Relaxed crystal structures

K2HfCl6 (I4/m), relaxed in r2SCAN+rVV10:
{"group": "I4/m", "cell": {"a": 6.885, "c": 10.231}, "sites": [["K", "4d", 0, 0.5, 0.25], ["Hf", "2a", 0, 0, 0], ["Cl", "4e", 0, 0, 0.2403], ["Cl", "8h", 0.1968, 0.2954, 0]]}

Ba2MgCl6 (I4/m), relaxed in r2SCAN+rVV10:
{"group": "I4/m", "cell": {"a": 6.818, "c": 9.909}, "sites": [["Ba", "4d", 0, 0.5, 0.25], ["Mg", "2a", 0, 0, 0], ["Cl", "4e", 0, 0, 0.2477], ["Cl", "8h", 0.1994, 0.2985, 0]]}

RaMg2Cl6 (P-31m), relaxed in r2SCAN+rVV10:
{"group": "P-31m", "cell": {"a": 6.538, "c": 6.759}, "sites": [["Ra", "1a", 0, 0, 0], ["Mg", "2d", "1/3", "2/3", 0.5], ["Cl", "6k", 0.3782, 0, 0.2878]]}

RaCa2Cl6 (P-31m), relaxed in r2SCAN+rVV10:
{"group": "P-31m", "cell": {"a": 7.072, "c": 6.665}, "sites": [["Ra", "1a", 0, 0, 0], ["Ca", "2d", "1/3", "2/3", 0.5], ["Cl", "6k", 0.3672, 0, 0.2694]]}

RaBa2Cl6 (Immm), relaxed in r2SCAN+rVV10:
{"group": "Immm", "cell": {"a": 5.198, "b": 15.594, "c": 7.355}, "sites": [["Ra", "2a", 0, 0, 0], ["Ba", "4g", 0, 0.3326, 0], ["Cl", "4j", 0.5, 0, 0.2567], ["Cl", "8l", 0, 0.169, 0.2533]]}
